Relaxed surfaces of Co2AlB2 (C2/m)

Miller indices refer to the conventional cell with roughly a = 6.0 Å, b = 5.1 Å, c = 6.0 Å, beta = 107.8°. A slab's termination, or an adsorbate's site, needn't be the most stable one. Unless it was free, the lattice is the bulk crystal's, which may come from another functional.

A (011) slab with H added as an adsorbate (8 Al, 16 B, 16 Co and 1 H atoms), relaxed in RPBE with the first 20 atoms held:
41
Lattice="6.113 0 0 1.837 7.7389 0 0 0 20.8836" pbc="T T F"
B 3.268 0.125 6.019
B 3.525 7.265 6.03
Al 6.432 3.744 6.13
Co 4.734 1.437 6.203
Co 1.792 1.544 6.243
Al 3.416 3.71 6.152
B 6.591 7.006 6.253
B 0.156 0.18 6.355
Co 4.83 5.838 6.571
Co 2.188 5.868 6.664
B 6.561 5.514 7.66
Al 3.329 1.745 8.097
Al 6.4 1.792 8.14
B 3.514 5.148 8.091
Co 1.736 3.888 8.256
Co 3.514 7.403 8.272
Co 6.834 7.459 8.332
Co 5.179 3.997 8.368
B 5.1 6.146 8.579
B 2.029 5.916 8.832
B 3.488 3.618 9.543
B 6.526 3.361 9.796
Co 6.442 5.513 10.016
Co 4.785 2.057 10.056
Co 3.772 5.62 10.141
Co 2.056 2.152 10.15
Al 5.22 7.717 10.234
Al 0.344 0.044 10.285
B 1.998 4.367 10.298
B 5.038 3.997 10.713
Co 3.287 3.673 11.823
Co 6.756 3.654 11.788
B 3.495 1.579 11.973
Co 1.867 0.219 12.136
B 5.012 2.496 12.126
Co 5.034 0.329 12.179
Al 2.063 5.804 12.222
Al 5.208 5.772 12.25
B 1.96 2.231 12.345
B 6.492 1.646 12.395
H 3.416 4.499 13.131

A (011) slab with H added as an adsorbate (8 Al, 16 B, 16 Co and 1 H atoms), relaxed in RPBE with the first 20 atoms held:
41
Lattice="6.113 0 0 1.837 7.7389 0 0 0 20.8836" pbc="T T F"
B 3.268 0.125 6.019
B 3.525 7.265 6.03
Al 6.432 3.744 6.13
Co 4.734 1.437 6.203
Co 1.792 1.544 6.243
Al 3.416 3.71 6.152
B 6.591 7.006 6.253
B 0.156 0.18 6.355
Co 4.83 5.838 6.571
Co 2.188 5.868 6.664
B 6.561 5.514 7.66
Al 3.329 1.745 8.097
Al 6.4 1.792 8.14
B 3.514 5.148 8.091
Co 1.736 3.888 8.256
Co 3.514 7.403 8.272
Co 6.834 7.459 8.332
Co 5.179 3.997 8.368
B 5.1 6.146 8.579
B 2.029 5.916 8.832
B 3.483 3.61 9.542
B 6.528 3.352 9.809
Co 4.779 2.054 10.034
Co 6.434 5.524 10.03
Co 2.016 2.095 10.138
Co 3.762 5.639 10.13
Al 5.236 7.716 10.239
Al 0.358 0.044 10.282
B 1.994 4.361 10.285
B 5.067 3.987 10.694
Co 3.332 3.689 11.728
Co 6.804 3.695 11.823
B 3.545 1.636 11.967
B 5.056 2.546 12.117
Co 1.937 0.23 12.185
Co 5.101 0.391 12.166
Al 5.118 5.715 12.241
Al 2.036 5.813 12.189
B 0.437 1.679 12.38
B 2.014 2.275 12.371
H 4.268 6.991 13.361

A (011) slab with H added as an adsorbate (8 Al, 16 B, 16 Co and 1 H atoms), relaxed in RPBE with the first 20 atoms held:
41
Lattice="6.113 0 0 1.837 7.7389 0 0 0 20.8836" pbc="T T F"
B 3.268 0.125 6.019
B 3.525 7.265 6.03
Al 6.432 3.744 6.13
Co 4.734 1.437 6.203
Co 1.792 1.544 6.243
Al 3.416 3.71 6.152
B 6.591 7.006 6.253
B 0.156 0.18 6.355
Co 4.83 5.838 6.571
Co 2.188 5.868 6.664
B 6.561 5.514 7.66
Al 3.329 1.745 8.097
Al 6.4 1.792 8.14
B 3.514 5.148 8.091
Co 1.736 3.888 8.256
Co 3.514 7.403 8.272
Co 6.834 7.459 8.332
Co 5.179 3.997 8.368
B 5.1 6.146 8.579
B 2.029 5.916 8.832
B 3.484 3.619 9.544
B 6.525 3.361 9.795
Co 6.45 5.519 10.003
Co 2.025 2.116 10.116
Co 4.765 2.071 10.118
Co 3.773 5.625 10.162
Al 5.206 7.705 10.201
Al 0.31 0.039 10.285
B 2.002 4.359 10.303
B 5.05 4.032 10.673
Co 3.307 3.595 11.772
Co 6.773 3.664 11.776
B 3.44 1.51 11.852
Co 1.826 0.189 12.12
Co 4.995 0.327 12.186
Al 2.065 5.79 12.22
Al 5.283 5.844 12.225
B 1.925 2.197 12.304
B 4.974 2.526 12.271
B 6.451 1.645 12.41
H 4.271 3.372 13.1

A (011) slab with N added as an adsorbate (8 Al, 16 B, 16 Co and 1 N atoms), relaxed in RPBE with the first 20 atoms held:
41
Lattice="6.113 0 0 1.837 7.7389 0 0 0 20.8836" pbc="T T F"
B 3.268 0.125 6.019
B 3.525 7.265 6.03
Al 6.432 3.744 6.13
Co 4.734 1.437 6.203
Co 1.792 1.544 6.243
Al 3.416 3.71 6.152
B 6.591 7.006 6.253
B 0.156 0.18 6.355
Co 4.83 5.838 6.571
Co 2.188 5.868 6.664
B 6.561 5.514 7.66
Al 3.329 1.745 8.097
Al 6.4 1.792 8.14
B 3.514 5.148 8.091
Co 1.736 3.888 8.256
Co 3.514 7.403 8.272
Co 6.834 7.459 8.332
Co 5.179 3.997 8.368
B 5.1 6.146 8.579
B 2.029 5.916 8.832
B 3.469 3.608 9.536
B 6.528 3.36 9.786
Co 6.44 5.522 10.037
Co 2.018 2.124 10.148
Co 4.81 2.08 10.138
Co 3.754 5.647 10.159
Al 5.235 7.709 10.248
Al 0.318 0.041 10.291
B 1.981 4.338 10.309
B 5.024 4.069 10.467
Co 3.347 3.604 11.707
Co 6.716 3.594 11.786
B 3.486 1.527 11.972
Co 1.89 0.146 12.131
B 0.418 1.549 12.244
Al 2.034 5.794 12.182
Co 5.02 0.347 12.26
B 1.973 2.19 12.312
Al 5.102 5.65 12.36
B 4.999 2.456 12.586
N 4.988 3.821 13.011

A (011) slab with N added as an adsorbate (8 Al, 16 B, 16 Co and 1 N atoms), relaxed in RPBE with the first 20 atoms held:
41
Lattice="6.113 0 0 1.837 7.7389 0 0 0 20.8836" pbc="T T F"
B 3.268 0.125 6.019
B 3.525 7.265 6.03
Al 6.432 3.744 6.13
Co 4.734 1.437 6.203
Co 1.792 1.544 6.243
Al 3.416 3.71 6.152
B 6.591 7.006 6.253
B 0.156 0.18 6.355
Co 4.83 5.838 6.571
Co 2.188 5.868 6.664
B 6.561 5.514 7.66
Al 3.329 1.745 8.097
Al 6.4 1.792 8.14
B 3.514 5.148 8.091
Co 1.736 3.888 8.256
Co 3.514 7.403 8.272
Co 6.834 7.459 8.332
Co 5.179 3.997 8.368
B 5.1 6.146 8.579
B 2.029 5.916 8.832
B 3.492 3.642 9.548
B 6.536 3.369 9.797
Co 6.436 5.494 9.968
Co 2.037 2.136 10.113
Co 4.802 2.058 10.068
Co 3.769 5.678 10.173
Al 5.246 7.728 10.228
Al 0.325 0.035 10.298
B 2.013 4.405 10.301
B 5.073 4.018 10.716
Co 3.333 3.674 11.743
Co 6.816 3.647 11.778
B 3.529 1.636 11.972
Co 1.899 0.277 12.07
B 5.047 2.548 12.122
Co 5.016 0.346 12.281
B 0.409 1.669 12.349
Al 5.143 5.781 12.307
B 1.997 2.26 12.365
Al 2.258 5.798 12.395
N 6.741 6.406 13.082

A (011) slab (8 Al, 16 B and 16 Co atoms), relaxed in RPBE with the first 20 atoms held:
40
Lattice="6.113 0 0 1.837 7.7389 0 0 0 20.8836" pbc="T T F"
B 3.268 0.125 6.019
B 3.525 7.265 6.03
Al 6.432 3.744 6.13
Co 4.734 1.437 6.203
Co 1.792 1.544 6.243
Al 3.416 3.71 6.152
B 6.591 7.006 6.253
B 0.156 0.18 6.355
Co 4.83 5.838 6.571
Co 2.188 5.868 6.664
B 6.561 5.514 7.66
Al 3.329 1.745 8.097
Al 6.4 1.792 8.14
B 3.514 5.148 8.091
Co 1.736 3.888 8.256
Co 3.514 7.403 8.272
Co 6.834 7.459 8.332
Co 5.179 3.997 8.368
B 5.1 6.146 8.579
B 2.029 5.916 8.832
B 3.482 3.589 9.554
B 6.523 3.362 9.805
Co 6.449 5.51 10.016
Co 4.79 2.049 10.051
Co 1.996 2.104 10.111
Co 3.776 5.617 10.127
Al 5.223 7.714 10.244
Al 0.345 0.023 10.288
B 1.996 4.354 10.296
B 5.063 3.994 10.726
Co 3.32 3.64 11.722
Co 6.792 3.669 11.813
B 3.517 1.589 12.035
Co 1.883 0.223 12.144
B 5.031 2.502 12.13
Co 5.049 0.33 12.181
Al 2.09 5.797 12.231
Al 5.196 5.765 12.253
B 0.403 1.643 12.355
B 1.983 2.242 12.352
